Relaxed structures from a DFT study of a free-standing 0.5 nm thick (111) film of TiSi2 (Fddd); with a the shortest axis and c the longest, 8 atomic layers, both faces Si-terminated and cut 0.28 Å above the next Si layer

They can include metastable forms, forms that only their symmetry keeps from distorting, and reference structures, such as a clean host or a free molecule. Many lattices were held, and may come from another functional.

A film (6 Si and 2 Ti atoms), relaxed in PBEsol:
8
Lattice="4.7607 0 0 1.2005 4.7371 0 0 0 19" pbc="T T F"
Si 4.329 4.681 7.593
Si 4.771 2.399 7.762
Ti 2.346 1.902 8.869
Si 2.374 4.38 8.977
Si 4.767 1.372 10.023
Ti 4.795 3.851 10.131
Si 2.37 3.353 11.238
Si 2.812 1.072 11.407

A film (6 Si and 2 Ti atoms), relaxed in r2SCAN:
8
Lattice="4.7607 0 0 1.2005 4.7371 0 0 0 19" pbc="T T F"
Si 4.099 4.514 7.584
Si 4.845 2.38 7.688
Ti 2.4 1.881 8.786
Si 2.35 4.34 9.122
Si 4.791 1.413 9.878
Ti 4.741 3.872 10.214
Si 2.296 3.372 11.312
Si 3.042 1.239 11.416
